Relaxed crystal structures

CaLaGe3 (Fmmm), relaxed in PBEsol:
{"group": "Fmmm", "cell": {"a": 8.431, "b": 14.179, "c": 8.344}, "sites": [["Ca", "8f", 0.25, 0.25, 0.25], ["La", "8i", 0, 0, 0.2477], ["Ge", "8h", 0, 0.1734, 0], ["Ge", "16o", 0.2588, 0.0875, 0]]}

Sr2Ni3Ge5 (Ibam), relaxed in r2SCAN:
{"group": "Ibam", "cell": {"a": 10.037, "b": 11.94, "c": 5.952}, "sites": [["Sr", "8j", 0.2415, 0.3682, 0], ["Ni", "4a", 0, 0, 0.25], ["Ni", "8j", 0.1125, 0.6303, 0], ["Ge", "4b", 0.5, 0, 0.25], ["Ge", "8g", 0, 0.2429, 0.25], ["Ge", "8j", 0.1465, 0.1044, 0]]}
